Relaxed structures from a DFT study of an adlayer of TiCp on Al-terminated γ-TiAl(110)

They can include metastable forms and reference structures, such as a clean host or a free molecule. Learned potentials proposed many of the starting structures, and made any amorphous part.

A slab (Al48C40H40Ti44), relaxed in rev-vdW-DF2 with the first 48 atoms held:
172
Lattice="12.1905 0 0 -4.0635 11.2331 0 0 0 27.5" pbc="T T F"
Al 0 1.404 6
Al 4.064 1.404 6
Al 8.127 1.404 6
Al 0 4.212 6
Al 4.064 4.212 6
Al 8.127 4.212 6
Al 0 7.021 6
Al 4.064 7.021 6
Al 8.127 7.021 6
Al 0 9.829 6
Al 4.064 9.829 6
Al 8.127 9.829 6
Ti 2.032 0 7.404
Ti 6.095 0 7.404
Ti 10.159 0 7.404
Ti 2.032 2.808 7.404
Ti 6.095 2.808 7.404
Ti 10.159 2.808 7.404
Ti -2.032 5.617 7.404
Ti 2.032 5.617 7.404
Ti 6.095 5.617 7.404
Ti -2.032 8.425 7.404
Ti 2.032 8.425 7.404
Ti 6.095 8.425 7.404
Al 0 1.404 8.808
Al 4.064 1.404 8.808
Al 8.127 1.404 8.808
Al 0 4.212 8.808
Al 4.064 4.212 8.808
Al 8.127 4.212 8.808
Al 0 7.021 8.808
Al 4.064 7.021 8.808
Al 8.127 7.021 8.808
Al 0 9.829 8.808
Al 4.064 9.829 8.808
Al 8.127 9.829 8.808
Ti 2.032 0 10.212
Ti 6.095 0 10.212
Ti 10.159 0 10.212
Ti 2.032 2.808 10.212
Ti 6.095 2.808 10.212
Ti 10.159 2.808 10.212
Ti -2.032 5.617 10.212
Ti 2.032 5.617 10.212
Ti 6.095 5.617 10.212
Ti -2.032 8.425 10.212
Ti 2.032 8.425 10.212
Ti 6.095 8.425 10.212
Al -0.011 1.426 11.593
Al 8.131 1.442 11.618
Al 0.01 4.222 11.628
Al 4.042 4.181 11.563
Al 4.052 7.044 11.594
Al 0.004 7.058 11.617
Al 4.073 9.839 11.629
Al 8.105 9.797 11.563
Al 4.072 1.371 11.685
Al 8.142 4.235 11.673
Al 8.136 6.988 11.685
Al 0.015 9.852 11.672
Ti 10.132 0.013 12.931
Ti 2.008 5.632 12.929
Ti 5.975 5.588 12.948
Ti -2.149 11.204 12.948
Ti 2.048 2.781 13.039
Ti 10.2 2.874 12.989
Ti 6.111 8.397 13.043
Ti 2.072 8.493 12.99
Ti 6.057 2.809 13.064
Ti -2.066 8.424 13.062
Ti 6.229 0.035 13.176
Ti -1.896 5.651 13.175
Al 3.988 4.191 14.235
Al 8.055 9.803 14.234
Al -0.06 1.425 14.336
Al 8.238 1.516 14.338
Al 3.998 7.04 14.348
Al 0.117 7.132 14.337
Al 0.087 4.22 14.434
Al 8.18 4.262 14.437
Al 4.149 9.837 14.438
Al 0.052 9.885 14.439
Al 3.942 1.376 14.531
Al 8.012 6.987 14.53
H 5.986 2.555 15.739
Ti 5.984 5.461 15.715
H -2.114 8.174 15.729
Ti -2.148 11.077 15.72
H 11.093 0.027 15.854
Ti 10.315 2.996 15.94
H 3.021 5.666 15.899
Ti 2.181 8.62 15.938
Ti 1.525 2.54 16.221
Ti 5.618 8.161 16.204
C 5.868 3.376 16.441
C -2.244 8.989 16.436
H 8.616 0.353 16.544
C 10.764 0.842 16.491
H 0.522 5.961 16.525
C 2.663 6.484 16.514
H 3.661 3.555 16.617
H 7.737 9.14 16.596
H 6.988 1.309 16.832
C 1.296 6.651 16.848
H -1.134 6.893 16.776
C 9.409 1.027 16.855
C 4.642 3.944 16.873
Ti 8.491 5.507 16.899
C 8.711 9.54 16.864
Ti 0.355 11.141 16.905
H 7.954 3.58 17.187
C 6.908 3.992 17.192
H -0.166 9.212 17.195
C -1.216 9.614 17.196
C -0.605 1.69 17.303
C 3.452 7.342 17.348
H -0.908 4.343 17.433
C -1.711 6.409 17.549
H 3.134 9.988 17.483
C 6.398 0.822 17.593
H 0.464 1.513 17.552
H 2.149 4.652 17.638
H 4.52 7.217 17.613
H 6.238 10.254 17.63
C -1.722 5.003 17.796
C 2.325 10.651 17.841
C 4.913 4.896 17.881
C -3.226 10.484 17.884
C 9.393 1.898 17.98
H 3.032 2.103 18.033
C 1.242 7.523 17.973
C 6.31 4.938 18.082
H 7.159 7.723 18.051
C -1.832 10.543 18.093
C 10.717 2.259 18.273
C 2.553 7.901 18.294
C 5.852 9.536 18.346
C 1.761 3.939 18.358
C 5.495 1.449 18.487
H 4.178 5.411 18.487
C 9.597 7.04 18.462
H 0.341 7.759 18.533
H -3.972 10.986 18.488
H 8.507 2.149 18.558
H 5.277 2.505 18.583
C 2.2 2.595 18.553
H -2.805 8.095 18.562
C 6.314 8.203 18.557
C 9.578 4.803 18.913
H 6.801 5.503 18.867
C 1.41 10.445 18.936
H -1.354 11.109 18.884
H 11.074 2.889 19.079
H 2.883 8.531 19.11
C 4.948 0.453 19.317
C 9.063 6.045 19.303
H 9.32 3.874 19.403
H 1.142 9.513 19.417
C 5.037 9.889 19.445
C 0.971 4.301 19.471
H 0.496 5.269 19.624
H 4.542 10.848 19.586
C 1.658 2.147 19.792
C 5.76 7.75 19.789
H 4.223 0.63 20.11
H 8.354 6.223 20.109
H 1.77 1.159 20.238
H 5.888 6.769 20.244
C 4.998 8.795 20.334
C 0.926 3.203 20.356
H 0.384 3.166 21.3
H 4.444 8.752 21.271

A slab (Al48C40H40Ti44), relaxed in rev-vdW-DF2 with the first 48 atoms held:
172
Lattice="12.1905 0 0 -4.0635 11.2331 0 0 0 27.5" pbc="T T F"
Al 0 1.404 6
Al 4.064 1.404 6
Al 8.127 1.404 6
Al 0 4.212 6
Al 4.064 4.212 6
Al 8.127 4.212 6
Al 0 7.021 6
Al 4.064 7.021 6
Al 8.127 7.021 6
Al 0 9.829 6
Al 4.064 9.829 6
Al 8.127 9.829 6
Ti 2.032 0 7.404
Ti 6.095 0 7.404
Ti 10.159 0 7.404
Ti 2.032 2.808 7.404
Ti 6.095 2.808 7.404
Ti 10.159 2.808 7.404
Ti -2.032 5.617 7.404
Ti 2.032 5.617 7.404
Ti 6.095 5.617 7.404
Ti -2.032 8.425 7.404
Ti 2.032 8.425 7.404
Ti 6.095 8.425 7.404
Al 0 1.404 8.808
Al 4.064 1.404 8.808
Al 8.127 1.404 8.808
Al 0 4.212 8.808
Al 4.064 4.212 8.808
Al 8.127 4.212 8.808
Al 0 7.021 8.808
Al 4.064 7.021 8.808
Al 8.127 7.021 8.808
Al 0 9.829 8.808
Al 4.064 9.829 8.808
Al 8.127 9.829 8.808
Ti 2.032 0 10.212
Ti 6.095 0 10.212
Ti 10.159 0 10.212
Ti 2.032 2.808 10.212
Ti 6.095 2.808 10.212
Ti 10.159 2.808 10.212
Ti -2.032 5.617 10.212
Ti 2.032 5.617 10.212
Ti 6.095 5.617 10.212
Ti -2.032 8.425 10.212
Ti 2.032 8.425 10.212
Ti 6.095 8.425 10.212
Al -0.012 1.428 11.594
Al 8.129 1.443 11.618
Al 0.008 4.224 11.629
Al 4.041 4.182 11.563
Al 4.052 7.044 11.594
Al 0.002 7.059 11.618
Al 4.072 9.84 11.629
Al 8.105 9.799 11.563
Al 4.071 1.372 11.685
Al 8.141 4.236 11.674
Al 8.134 6.989 11.685
Al 0.014 9.852 11.674
Ti 10.131 0.017 12.931
Ti 2.004 5.634 12.931
Ti 5.978 5.59 12.949
Ti -2.15 11.207 12.949
Ti 2.046 2.784 13.042
Ti 10.198 2.878 12.99
Ti 6.11 8.4 13.041
Ti 2.071 8.494 12.99
Ti 6.055 2.81 13.063
Ti -2.073 8.426 13.063
Ti 6.226 0.037 13.177
Ti -1.901 5.653 13.177
Al 3.988 4.193 14.235
Al 8.051 9.81 14.235
Al -0.065 1.427 14.34
Al 8.236 1.519 14.338
Al 3.999 7.043 14.339
Al 0.109 7.136 14.339
Al 0.083 4.224 14.438
Al 8.174 4.269 14.441
Al 4.147 9.841 14.438
Al 0.047 9.885 14.441
Al 3.94 1.376 14.534
Al 8.003 6.993 14.534
H 5.99 2.563 15.736
Ti 5.973 5.467 15.723
H -2.14 8.179 15.737
Ti -2.154 11.083 15.723
H 11.093 0.04 15.868
Ti 10.304 3.004 15.935
H 2.962 5.655 15.865
Ti 2.178 8.62 15.936
Ti 1.52 2.546 16.224
Ti 5.581 8.162 16.225
C 5.864 3.38 16.442
C -2.265 8.996 16.443
H 8.611 0.362 16.542
C 10.758 0.856 16.498
H 0.482 5.98 16.544
C 2.629 6.471 16.497
H 3.655 3.542 16.606
H 7.717 9.162 16.608
H 6.973 1.307 16.816
H -1.154 6.926 16.821
C 9.4 1.041 16.853
C 4.632 3.938 16.871
Ti 8.477 5.518 16.909
C 1.272 6.657 16.854
C 8.694 9.556 16.871
Ti 0.35 11.133 16.909
H 7.944 3.591 17.2
C 6.896 3.999 17.201
H -0.184 9.206 17.199
C -1.232 9.615 17.2
C -0.619 1.709 17.314
C 3.446 7.322 17.311
H -0.926 4.373 17.474
H 3.139 9.988 17.471
C 6.391 0.818 17.582
H 0.449 1.541 17.57
H 2.142 4.652 17.638
C -1.737 6.437 17.586
H 4.513 7.15 17.566
H 6.203 10.27 17.639
C -1.737 5.032 17.835
C 2.327 10.647 17.832
C 4.891 4.882 17.887
C -3.235 10.501 17.887
C 9.375 1.914 17.977
H 3.029 2.104 18.037
C 1.25 7.531 17.978
H 7.088 7.721 18.037
C 6.287 4.934 18.096
C -1.84 10.551 18.094
C 10.695 2.279 18.277
C 2.572 7.893 18.276
C 1.756 3.94 18.36
C 5.817 9.558 18.361
C 5.49 1.441 18.482
H 4.149 5.389 18.493
C 9.551 7.06 18.485
H -3.977 11.009 18.492
H 8.485 2.162 18.551
H 5.266 2.495 18.578
C 2.195 2.595 18.555
H 0.361 7.779 18.553
H -2.863 8.114 18.581
C 6.255 8.213 18.555
C 9.549 4.823 18.937
H 6.769 5.498 18.886
C 1.425 10.438 18.936
H -1.356 11.116 18.884
H 11.046 2.908 19.085
H 2.924 8.523 19.083
C 4.957 0.442 19.319
C 9.017 6.061 19.32
H 9.294 3.89 19.424
H 1.171 9.505 19.423
C 0.966 4.302 19.473
C 5.029 9.921 19.475
H 0.492 5.269 19.626
H 4.556 10.889 19.629
C 1.652 2.147 19.794
C 5.713 7.765 19.795
H 4.237 0.615 20.117
H 8.296 6.233 20.117
H 1.765 1.16 20.24
H 5.826 6.778 20.241
C 0.92 3.203 20.357
C 4.983 8.822 20.359
H 0.378 3.165 21.301
H 4.442 8.785 21.304

A slab (Al48C40H40Ti44, net moment 1.2 μB), relaxed in rev-vdW-DF2 with the first 48 atoms held:
172
Lattice="12.1905 0 0 -4.0635 11.2331 0 0 0 27.5" pbc="T T F"
Al 0 1.404 6
Al 4.064 1.404 6
Al 8.127 1.404 6
Al 0 4.212 6
Al 4.064 4.212 6
Al 8.127 4.212 6
Al 0 7.021 6
Al 4.064 7.021 6
Al 8.127 7.021 6
Al 0 9.829 6
Al 4.064 9.829 6
Al 8.127 9.829 6
Ti 2.032 0 7.404
Ti 6.095 0 7.404
Ti 10.159 0 7.404
Ti 2.032 2.808 7.404
Ti 6.095 2.808 7.404
Ti 10.159 2.808 7.404
Ti -2.032 5.617 7.404
Ti 2.032 5.617 7.404
Ti 6.095 5.617 7.404
Ti -2.032 8.425 7.404
Ti 2.032 8.425 7.404
Ti 6.095 8.425 7.404
Al 0 1.404 8.808
Al 4.064 1.404 8.808
Al 8.127 1.404 8.808
Al 0 4.212 8.808
Al 4.064 4.212 8.808
Al 8.127 4.212 8.808
Al 0 7.021 8.808
Al 4.064 7.021 8.808
Al 8.127 7.021 8.808
Al 0 9.829 8.808
Al 4.064 9.829 8.808
Al 8.127 9.829 8.808
Ti 2.032 0 10.212
Ti 6.095 0 10.212
Ti 10.159 0 10.212
Ti 2.032 2.808 10.212
Ti 6.095 2.808 10.212
Ti 10.159 2.808 10.212
Ti -2.032 5.617 10.212
Ti 2.032 5.617 10.212
Ti 6.095 5.617 10.212
Ti -2.032 8.425 10.212
Ti 2.032 8.425 10.212
Ti 6.095 8.425 10.212
Al 0.01 1.395 11.647
Al 4.084 1.42 11.577
Al 8.096 1.401 11.607
Al -0.003 4.2 11.621
Al 8.117 4.224 11.618
Al 4.075 4.256 11.628
Al -0.035 7.004 11.609
Al 8.137 7.038 11.644
Al 0.005 9.799 11.617
Al 4.069 9.8 11.629
Al 8.117 9.853 11.648
Al 4.092 7.01 11.656
Ti 2.147 0.011 12.949
Ti 10.12 2.778 12.942
Ti 2.13 2.838 13.025
Ti 6.036 2.833 12.999
Ti 10.151 5.612 13.032
Ti 1.989 8.365 12.958
Ti 2.041 11.208 12.994
Ti 10.043 0.005 13.062
Ti 1.926 5.61 13.089
Ti 6.217 5.642 13.089
Ti -2.101 8.438 13.082
Ti 6.158 8.451 13.088
Al 4.13 1.413 14.328
Al -0.028 4.135 14.343
Al 4.097 4.271 14.331
Al -0.093 7.002 14.333
Al 0.07 1.375 14.385
Al 7.991 1.416 14.363
Al 8.113 4.173 14.408
Al 4.103 7.007 14.375
Al 0.047 9.758 14.386
Al 3.952 9.787 14.388
Al 8.141 9.887 14.39
Al 8.11 7.107 14.683
Ti 10.139 2.651 15.584
Ti -1.892 11.231 15.59
Ti 2.053 8.148 15.714
H 10.043 0.128 15.867
Ti 6.007 5.875 16.012
H 4.347 2.067 16.58
H -1.413 5.43 16.638
Ti 5.039 8.562 16.574
H 3.035 5.536 16.669
C 3.554 1.367 16.846
H 8.255 4.792 16.752
C 5.715 10.799 16.765
H 1.725 2.669 16.859
C 9.056 4.069 16.935
H 0.384 5.709 16.897
H 7.611 0.047 17.044
H 5.662 3.453 17.005
C 10.433 4.46 16.985
C 2.499 6.396 17.047
C 2.198 1.734 17.147
C 1.08 6.492 17.167
C 3.768 0.041 17.344
H 7.684 9.934 17.297
H 0.64 10.727 17.303
C 4.432 10.75 17.39
C 5.311 4.345 17.548
C 3.13 7.655 17.521
H -2.385 7.874 17.519
C 6.622 10.019 17.52
C 8.941 2.788 17.573
C -1.031 3.43 17.637
H 8.02 2.239 17.739
C 0.763 7.775 17.717
C 1.591 0.642 17.814
H 0.039 3.422 17.835
H -0.238 8.142 17.919
C -1.507 10.834 17.923
C 10.248 2.402 17.983
H 4.138 7.532 18.048
H 0.553 0.6 18.14
H 3.202 3.75 18.108
C 1.989 8.455 18.056
C 6.345 5.202 18.255
Ti 6.972 7.276 18.283
C 4.09 4.317 18.369
H 2.029 9.477 18.417
H -1.66 9.861 18.376
H 10.509 1.457 18.455
C 9.313 7.671 18.471
C 4.547 9.941 18.531
H 7.231 4.602 18.647
C 5.877 9.436 18.606
H 6.065 0.944 18.729
H 9.508 5.452 18.697
C 9.143 6.395 19.077
H 8.632 9.693 19.183
Ti 2.065 6.595 19.284
C 8.695 8.62 19.33
H 3.777 9.702 19.259
C 4.122 5.411 19.373
C 5.56 5.943 19.356
H 6.267 8.994 19.529
C 5.875 1.466 19.664
Ti 5.586 3.773 19.695
H 3.63 1.477 19.774
H -0.445 5.056 20.135
C 4.584 1.769 20.204
H -0.611 7.74 20.235
C 8.427 6.56 20.278
H 7.939 1.927 20.407
H 3.863 5.037 20.399
H 6.032 5.944 20.363
C 8.13 7.93 20.434
C 6.861 1.971 20.556
C 0.294 5.724 20.574
C 0.212 7.144 20.623
H 8.14 5.754 20.952
C 1.501 5.343 21.21
H 1.864 4.322 21.317
C 1.375 7.639 21.278
H 7.595 8.385 21.267
C 4.79 2.457 21.44
H 1.599 8.685 21.479
C 6.195 2.585 21.647
C 2.17 6.524 21.646
H 4.013 2.8 22.119
H 3.132 6.566 22.153
H 6.675 3.074 22.493
